Relaxed crystal structures

LiMoGa2 (I4/mmm), relaxed in r2SCAN:
{"group": "I4/mmm", "cell": {"a": 3.775, "c": 8.032}, "sites": [["Li", "2a", 0, 0, 0], ["Mo", "2b", 0, 0, 0.5], ["Ga", "4d", 0, 0.5, 0.25]]}

LiMoGa2 (Fm-3m), no spin, relaxed in r2SCAN:
{"group": "Fm-3m", "cell": {"a": 6.161}, "sites": [["Mo", "4a", 0, 0, 0], ["Li", "4b", 0.5, 0.5, 0.5], ["Ga", "8c", 0.25, 0.25, 0.25]]}

CaTi2Ga4 (I4/mmm), relaxed in r2SCAN:
{"group": "I4/mmm", "cell": {"a": 6.764, "c": 5.48}, "sites": [["Ca", "2a", 0, 0, 0], ["Ti", "4d", 0, 0.5, 0.25], ["Ga", "8h", 0.3037, 0.3037, 0]]}

CaTi2Ga4 (I4/mmm), relaxed in PBE:
{"group": "I4/mmm", "cell": {"a": 6.931, "c": 5.275}, "sites": [["Ca", "2a", 0, 0, 0], ["Ti", "4d", 0, 0.5, 0.25], ["Ga", "8h", 0.2998, 0.2998, 0]]}

ZrTiGa2 (P4/mmm), relaxed in r2SCAN:
{"group": "P4/mmm", "cell": {"a": 2.933, "c": 7.94}, "sites": [["Ti", "1a", 0, 0, 0], ["Zr", "1b", 0, 0, 0.5], ["Ga", "2h", 0.5, 0.5, 0.2365]]}

LiTi4Ga5 (P4/m), relaxed in r2SCAN:
{"group": "P4/m", "cell": {"a": 6.242, "c": 3.907}, "sites": [["Ti", "4j", 0.3927, 0.1967, 0], ["Li", "1a", 0, 0, 0], ["Ga", "1d", 0.5, 0.5, 0.5], ["Ga", "4k", 0.0993, 0.2995, 0.5]]}

TiGa (I41/amd), relaxed in r2SCAN:
{"group": "I4_1/amd", "origin": 1, "cell": {"a": 3.774, "c": 8.879}, "sites": [["Ti", "4a", 0, 0, 0], ["Ga", "4b", 0, 0, 0.5]]}

LiTi3Ga4 (P-4m2), relaxed in r2SCAN:
{"group": "P-4m2", "cell": {"a": 3.816, "c": 8.658}, "sites": [["Li", "1a", 0, 0, 0], ["Ti", "1c", 0.5, 0.5, 0.5], ["Ti", "2g", 0, 0.5, 0.2538], ["Ga", "1b", 0.5, 0.5, 0], ["Ga", "1d", 0, 0, 0.5], ["Ga", "2g", 0, 0.5, 0.7593]]}

TiGa (I41/amd), relaxed in r2SCAN:
{"group": "I4_1/amd", "origin": 2, "cell": {"a": 3.679, "c": 19.28}, "sites": [["Ti", "8e", 0, 0.25, 0.1796], ["Ga", "8e", 0, 0.25, 0.0431]]}

TiGa (Cmcm), relaxed in r2SCAN:
{"group": "Cmcm", "cell": {"a": 3.667, "b": 9.64, "c": 3.692}, "sites": [["Ti", "4c", 0, 0.141, 0.25], ["Ga", "4c", 0, 0.4134, 0.25]]}

TiGa (Cmcm), relaxed in PBEsol:
{"group": "Cmcm", "cell": {"a": 3.101, "b": 10.174, "c": 3.955}, "sites": [["Ti", "4c", 0, 0.1645, 0.25], ["Ga", "4c", 0, 0.4237, 0.25]]}

Ti3Ga4 (I4/mmm), relaxed in PBEsol:
{"group": "I4/mmm", "cell": {"a": 6.389, "c": 5.378}, "sites": [["Ti", "2a", 0, 0, 0], ["Ti", "4d", 0, 0.5, 0.25], ["Ga", "8h", 0.2996, 0.2996, 0]]}
